Relaxed surfaces of Ta4GaC2 (Cmcm)

Miller indices refer to the conventional cell with roughly a = 3.3 Å, b = 10.6 Å, c = 11.2 Å. A slab's termination, or an adsorbate's site, needn't be the most stable one. Unless it was free, the lattice is the bulk crystal's, which may come from another functional.

A (130) slab (12 C, 6 Ga and 24 Ta atoms), relaxed in RPBE:
42
Lattice="7.2777 0 0 0 11.2185 0 0 0 21.2645" pbc="T T F"
Ga 6.97 8.414 7.16
Ta 2.26 8.414 7.798
Ta 4.823 6.863 7.938
Ta 4.823 9.965 7.938
C 2.698 6.296 8.02
C 2.698 10.532 8.02
C 5.608 0.711 8.309
Ga 1.351 2.805 8.342
C 5.608 4.899 8.309
Ta 0.486 5.694 8.399
Ta 0.486 11.134 8.399
Ta 3.509 1.217 8.741
Ta 3.509 4.393 8.741
Ta 6.035 2.805 8.765
Ta 0.037 8.414 9.98
Ga 4.737 8.414 10.01
Ta 2.619 6.88 10.273
Ta 2.619 9.948 10.273
C 0.473 6.323 10.441
C 0.473 10.504 10.441
Ta 5.572 0 10.632
Ta 5.572 5.609 10.632
C 3.393 0.714 10.824
C 3.393 4.895 10.824
Ta 1.247 1.271 10.992
Ta 1.247 4.338 10.992
Ta 3.829 2.805 11.284
Ga 6.407 2.805 11.254
Ta 0.357 6.826 12.524
Ta 5.108 8.414 12.499
Ta 0.357 10.002 12.524
Ta 3.38 0.084 12.865
Ta 3.38 5.525 12.865
Ga 2.514 8.414 12.923
C 5.535 6.32 12.956
C 5.535 10.508 12.956
C 1.168 0.686 13.245
C 1.168 4.923 13.245
Ta 6.32 1.254 13.326
Ta 6.32 4.356 13.326
Ta 1.605 2.805 13.467
Ga 4.174 2.805 14.105

A (130) slab with H added as an adsorbate (12 C, 6 Ga, 1 H and 24 Ta atoms), relaxed in RPBE with the first 22 atoms held:
43
Lattice="7.2777 0 0 0 11.2185 0 0 0 21.2645" pbc="T T F"
Ga 6.97 8.414 5.91
Ta 2.26 8.414 6.548
Ta 4.823 6.863 6.688
Ta 4.823 9.965 6.688
C 2.698 6.296 6.77
C 2.698 10.532 6.77
C 5.608 0.711 7.059
Ga 1.351 2.805 7.092
C 5.608 4.899 7.059
Ta 0.486 5.694 7.149
Ta 0.486 11.134 7.149
Ta 3.509 1.217 7.491
Ta 6.035 2.805 7.515
Ta 3.509 4.393 7.491
Ta 0.037 8.414 8.73
Ga 4.737 8.414 8.76
Ta 2.619 6.88 9.023
Ta 2.619 9.948 9.023
C 0.473 6.323 9.191
C 0.473 10.504 9.191
Ta 5.572 0 9.382
Ta 5.572 5.609 9.382
C 3.387 0.713 9.573
C 3.387 4.896 9.573
Ta 1.239 1.275 9.745
Ta 1.239 4.334 9.745
Ta 3.828 2.805 10.006
Ga 6.397 2.805 10.018
Ta 5.095 8.414 11.249
Ta 0.349 6.827 11.274
Ta 0.349 10.001 11.274
Ta 3.379 0.121 11.62
Ta 3.379 5.487 11.62
C 5.523 6.325 11.694
Ga 2.505 8.414 11.67
C 5.523 10.502 11.694
C 1.168 0.673 11.992
C 1.168 4.936 11.992
Ta 6.311 1.24 12.094
Ta 6.311 4.369 12.094
Ta 1.577 2.805 12.23
Ga 4.129 2.805 12.801
H 7.088 2.804 13.173

A (130) slab with H added as an adsorbate (12 C, 6 Ga, 1 H and 24 Ta atoms), relaxed in RPBE with the first 22 atoms held:
43
Lattice="7.2777 0 0 0 11.2185 0 0 0 21.2645" pbc="T T F"
Ga 6.97 8.414 5.91
Ta 2.26 8.414 6.548
Ta 4.823 6.863 6.688
Ta 4.823 9.965 6.688
C 2.698 6.296 6.77
C 2.698 10.532 6.77
C 5.608 0.711 7.059
Ga 1.351 2.805 7.092
C 5.608 4.899 7.059
Ta 0.486 5.694 7.149
Ta 0.486 11.134 7.149
Ta 3.509 1.217 7.491
Ta 6.035 2.805 7.515
Ta 3.509 4.393 7.491
Ta 0.037 8.414 8.73
Ga 4.737 8.414 8.76
Ta 2.619 6.88 9.023
Ta 2.619 9.948 9.023
C 0.473 6.323 9.191
C 0.473 10.504 9.191
Ta 5.572 0 9.382
Ta 5.572 5.609 9.382
C 3.395 0.716 9.568
C 3.395 4.893 9.568
Ta 1.25 1.282 9.728
Ta 1.249 4.327 9.728
Ta 3.824 2.805 10.043
Ga 6.4 2.805 9.993
Ta 5.118 8.414 11.249
Ta 0.347 6.812 11.287
Ta 0.348 10.015 11.286
Ta 3.369 0.079 11.601
Ta 3.367 5.53 11.601
Ga 2.53 8.413 11.614
C 5.506 6.281 11.679
C 5.507 10.546 11.679
C 1.159 0.702 11.98
C 1.157 4.907 11.981
Ta 6.313 1.272 12.066
Ta 6.311 4.337 12.066
Ta 1.614 2.805 12.229
H 6.899 8.413 12.193
Ga 4.164 2.803 12.867

A (130) slab with OH added as an adsorbate (12 C, 6 Ga, 1 H, 1 O and 24 Ta atoms), relaxed in RPBE with the first 22 atoms held:
44
Lattice="7.2777 0 0 0 11.2185 0 0 0 21.2645" pbc="T T F"
Ga 6.97 8.414 5.91
Ta 2.26 8.414 6.548
Ta 4.823 6.863 6.688
Ta 4.823 9.965 6.688
C 2.698 6.296 6.77
C 2.698 10.532 6.77
C 5.608 0.711 7.059
Ga 1.351 2.805 7.092
C 5.608 4.899 7.059
Ta 0.486 5.694 7.149
Ta 0.486 11.134 7.149
Ta 3.509 1.217 7.491
Ta 6.035 2.805 7.515
Ta 3.509 4.393 7.491
Ta 0.037 8.414 8.73
Ga 4.737 8.414 8.76
Ta 2.619 6.88 9.023
Ta 2.619 9.948 9.023
C 0.473 6.323 9.191
C 0.473 10.504 9.191
Ta 5.572 0 9.382
Ta 5.572 5.609 9.382
C 3.379 0.713 9.57
C 3.379 4.896 9.57
Ta 1.231 1.281 9.743
Ta 1.231 4.329 9.743
Ta 3.823 2.805 10.004
Ga 6.392 2.805 10.043
Ta 0.344 6.821 11.267
Ta 5.095 8.414 11.256
Ta 0.344 10.007 11.267
Ta 3.381 0.139 11.618
Ta 3.382 5.471 11.618
C 5.52 6.321 11.698
Ga 2.501 8.414 11.659
C 5.52 10.507 11.697
C 1.167 0.668 11.966
C 1.168 4.942 11.965
Ta 6.289 1.233 12.127
Ta 6.289 4.377 12.128
Ta 1.542 2.805 12.256
Ga 4.067 2.806 12.781
O 7.128 2.805 13.606
H 6.982 2.805 14.564

A (130) slab with OH added as an adsorbate (12 C, 6 Ga, 1 H, 1 O and 24 Ta atoms), relaxed in RPBE with the first 22 atoms held:
44
Lattice="7.2777 0 0 0 11.2185 0 0 0 21.2645" pbc="T T F"
Ga 6.97 8.414 5.91
Ta 2.26 8.414 6.548
Ta 4.823 6.863 6.688
Ta 4.823 9.965 6.688
C 2.698 6.296 6.77
C 2.698 10.532 6.77
C 5.608 0.711 7.059
Ga 1.351 2.805 7.092
C 5.608 4.899 7.059
Ta 0.486 5.694 7.149
Ta 0.486 11.134 7.149
Ta 3.509 1.217 7.491
Ta 6.035 2.805 7.515
Ta 3.509 4.393 7.491
Ta 0.037 8.414 8.73
Ga 4.737 8.414 8.76
Ta 2.619 6.88 9.023
Ta 2.619 9.948 9.023
C 0.473 6.323 9.191
C 0.473 10.504 9.191
Ta 5.572 0 9.382
Ta 5.572 5.609 9.382
C 3.41 0.728 9.571
C 3.376 4.903 9.573
Ta 1.261 1.276 9.711
Ta 1.223 4.327 9.715
Ta 3.837 2.83 10.01
Ga 6.407 2.709 10.103
Ta 5.098 8.457 11.248
Ta 0.349 6.855 11.266
Ta 0.347 10.035 11.258
Ta 3.377 0.097 11.595
Ta 3.363 5.55 11.608
C 5.526 6.366 11.711
Ga 2.503 8.445 11.67
C 5.547 10.557 11.681
C 1.187 0.701 11.954
Ta 6.301 4.407 12.045
C 1.153 4.948 11.969
Ta 1.586 2.824 12.152
Ta 6.355 1.19 12.515
Ga 4.133 2.954 12.816
O 6.346 0.886 14.405
H 6.212 1.537 15.109

A (130) slab with H added as an adsorbate (16 C, 8 Ga, 1 H and 32 Ta atoms), relaxed in r2SCAN with the first 32 atoms held:
57
Lattice="7.2071 0 0 0 11.1043 0 0 0 23.5951" pbc="T T F"
Ga 6.879 8.328 5.912
Ta 2.213 8.328 6.517
C 2.649 6.221 6.716
Ta 4.769 6.783 6.658
Ta 4.769 9.873 6.658
C 2.649 10.436 6.716
C 5.538 0.716 7.06
Ga 1.31 2.776 7.149
C 5.538 4.836 7.06
Ta 0.458 5.623 7.117
Ta 0.458 11.033 7.117
Ta 3.455 1.214 7.453
Ta 3.455 4.339 7.453
Ta 5.963 2.776 7.571
Ta 0.025 8.328 8.669
Ga 4.666 8.328 8.695
Ta 2.563 6.749 8.926
Ta 2.563 9.908 8.926
C 0.434 6.24 9.175
C 0.434 10.416 9.175
Ta 5.464 5.595 9.377
Ta 5.464 11.061 9.377
C 3.307 0.711 9.56
C 3.307 4.841 9.56
Ta 1.196 1.244 9.827
Ta 1.196 4.308 9.827
Ta 3.753 2.776 9.9
Ga 6.305 2.776 10.07
Ga 2.434 8.328 11.025
Ta 4.985 8.328 11.195
Ta 0.335 6.796 11.268
Ta 0.335 9.86 11.268
C 5.431 6.262 11.538
C 5.431 10.395 11.538
Ta 3.275 0.053 11.723
Ta 3.275 5.499 11.723
C 1.091 0.687 11.919
C 1.091 4.866 11.919
Ta 6.166 1.205 12.172
Ta 6.166 4.348 12.172
Ta 1.508 2.776 12.393
Ga 4.061 2.776 12.411
Ta 2.765 8.328 13.524
Ta 5.277 6.766 13.644
Ta 5.277 9.89 13.644
Ga 0.213 8.328 13.938
Ta 1.076 0.115 13.983
Ta 1.076 5.437 13.983
C 3.191 6.272 14.022
C 3.191 10.384 14.022
C 6.09 0.655 14.373
C 6.09 4.897 14.373
Ta 3.961 1.221 14.457
Ta 3.961 4.331 14.457
Ta 6.488 2.776 14.598
Ga 1.806 2.776 15.127
H 4.73 2.776 15.515

A (130) slab with H added as an adsorbate (16 C, 8 Ga, 1 H and 32 Ta atoms), relaxed in r2SCAN with the first 32 atoms held:
57
Lattice="7.2071 0 0 0 11.1043 0 0 0 23.5951" pbc="T T F"
Ga 6.879 8.328 5.912
Ta 2.213 8.328 6.517
C 2.649 6.221 6.716
Ta 4.769 6.783 6.658
Ta 4.769 9.873 6.658
C 2.649 10.436 6.716
C 5.538 0.716 7.06
Ga 1.31 2.776 7.149
C 5.538 4.836 7.06
Ta 0.458 5.623 7.117
Ta 0.458 11.033 7.117
Ta 3.455 1.214 7.453
Ta 3.455 4.339 7.453
Ta 5.963 2.776 7.571
Ta 0.025 8.328 8.669
Ga 4.666 8.328 8.695
Ta 2.563 6.749 8.926
Ta 2.563 9.908 8.926
C 0.434 6.24 9.175
C 0.434 10.416 9.175
Ta 5.464 5.595 9.377
Ta 5.464 11.061 9.377
C 3.307 0.711 9.56
C 3.307 4.841 9.56
Ta 1.196 1.244 9.827
Ta 1.196 4.308 9.827
Ta 3.753 2.776 9.9
Ga 6.305 2.776 10.07
Ga 2.434 8.328 11.025
Ta 4.985 8.328 11.195
Ta 0.335 6.796 11.268
Ta 0.335 9.86 11.268
C 5.434 6.265 11.555
C 5.435 10.391 11.555
Ta 3.278 0.047 11.716
Ta 3.278 5.504 11.716
C 1.098 0.689 11.914
C 1.098 4.863 11.914
Ta 6.178 1.207 12.16
Ta 6.178 4.345 12.16
Ta 1.504 2.776 12.43
Ga 4.067 2.776 12.387
Ta 2.785 8.328 13.53
Ta 5.276 6.752 13.667
Ta 5.277 9.904 13.667
Ga 0.234 8.328 13.896
Ta 1.072 0.07 13.963
Ta 1.072 5.482 13.963
C 3.173 6.228 14.015
C 3.173 10.429 14.012
C 6.082 0.686 14.359
Ta 3.962 1.251 14.429
Ta 3.961 4.301 14.429
C 6.081 4.866 14.359
H 4.526 8.328 14.524
Ta 6.534 2.776 14.595
Ga 1.852 2.775 15.196

A (130) slab with Cl added as an adsorbate (16 C, 1 Cl, 8 Ga and 32 Ta atoms), relaxed in r2SCAN with the first 32 atoms held:
57
Lattice="7.2071 0 0 0 11.1043 0 0 0 23.5951" pbc="T T F"
Ga 6.879 8.328 5.912
Ta 2.213 8.328 6.517
C 2.649 6.221 6.716
Ta 4.769 6.783 6.658
Ta 4.769 9.873 6.658
C 2.649 10.436 6.716
C 5.538 0.716 7.06
Ga 1.31 2.776 7.149
C 5.538 4.836 7.06
Ta 0.458 5.623 7.117
Ta 0.458 11.033 7.117
Ta 3.455 1.214 7.453
Ta 3.455 4.339 7.453
Ta 5.963 2.776 7.571
Ta 0.025 8.328 8.669
Ga 4.666 8.328 8.695
Ta 2.563 6.749 8.926
Ta 2.563 9.908 8.926
C 0.434 6.24 9.175
C 0.434 10.416 9.175
Ta 5.464 5.595 9.377
Ta 5.464 11.061 9.377
C 3.307 0.711 9.56
C 3.307 4.841 9.56
Ta 1.196 1.244 9.827
Ta 1.196 4.308 9.827
Ta 3.753 2.776 9.9
Ga 6.305 2.776 10.07
Ga 2.434 8.328 11.025
Ta 4.985 8.328 11.195
Ta 0.335 6.796 11.268
Ta 0.335 9.86 11.268
C 5.429 6.259 11.535
C 5.429 10.398 11.535
Ta 3.268 0.057 11.719
Ta 3.268 5.495 11.719
C 1.086 0.687 11.916
C 1.086 4.865 11.916
Ta 6.161 1.211 12.166
Ta 6.161 4.341 12.165
Ta 1.507 2.776 12.379
Ga 4.061 2.776 12.452
Ta 2.765 8.328 13.528
Ta 5.272 6.762 13.636
Ta 5.272 9.894 13.636
Ga 0.207 8.329 13.928
Ta 1.07 0.124 13.978
Ta 1.07 5.428 13.979
C 3.19 6.262 14.019
C 3.19 10.394 14.02
C 6.096 0.645 14.352
C 6.096 4.907 14.352
Ta 3.96 1.206 14.515
Ta 3.96 4.345 14.515
Ta 6.465 2.776 14.598
Ga 1.762 2.776 15.082
Cl 4.786 2.776 16.47

A (130) slab with Cl added as an adsorbate (16 C, 1 Cl, 8 Ga and 32 Ta atoms), relaxed in r2SCAN with the first 32 atoms held:
57
Lattice="7.2071 0 0 0 11.1043 0 0 0 23.5951" pbc="T T F"
Ga 6.879 8.328 5.912
Ta 2.213 8.328 6.517
C 2.649 6.221 6.716
Ta 4.769 6.783 6.658
Ta 4.769 9.873 6.658
C 2.649 10.436 6.716
C 5.538 0.716 7.06
Ga 1.31 2.776 7.149
C 5.538 4.836 7.06
Ta 0.458 5.623 7.117
Ta 0.458 11.033 7.117
Ta 3.455 1.214 7.453
Ta 3.455 4.339 7.453
Ta 5.963 2.776 7.571
Ta 0.025 8.328 8.669
Ga 4.666 8.328 8.695
Ta 2.563 6.749 8.926
Ta 2.563 9.908 8.926
C 0.434 6.24 9.175
C 0.434 10.416 9.175
Ta 5.464 5.595 9.377
Ta 5.464 11.061 9.377
C 3.307 0.711 9.56
C 3.307 4.841 9.56
Ta 1.196 1.244 9.827
Ta 1.196 4.308 9.827
Ta 3.753 2.776 9.9
Ga 6.305 2.776 10.07
Ga 2.434 8.328 11.025
Ta 4.985 8.328 11.195
Ta 0.335 6.796 11.268
Ta 0.335 9.86 11.268
C 5.428 6.253 11.523
C 5.431 10.389 11.533
Ta 3.282 0.047 11.716
Ta 3.258 5.535 11.705
C 1.089 0.68 11.919
C 1.111 4.85 11.912
Ta 6.154 1.205 12.159
Ta 6.187 4.352 12.161
Ta 1.497 2.757 12.405
Ga 4.064 2.864 12.483
Ta 2.771 8.299 13.521
Ta 5.276 6.745 13.618
Ta 5.282 9.873 13.637
Ga 0.213 8.307 13.942
Ta 1.07 0.057 13.97
Ta 1.081 5.472 13.954
C 3.213 6.231 14.011
C 3.197 10.355 14.043
C 6.12 4.881 14.343
C 6.082 0.658 14.356
Ta 3.965 1.193 14.408
Ta 6.527 2.765 14.547
Ta 4.013 4.384 14.799
Ga 1.842 2.65 15.158
Cl 4.084 4.785 17.069
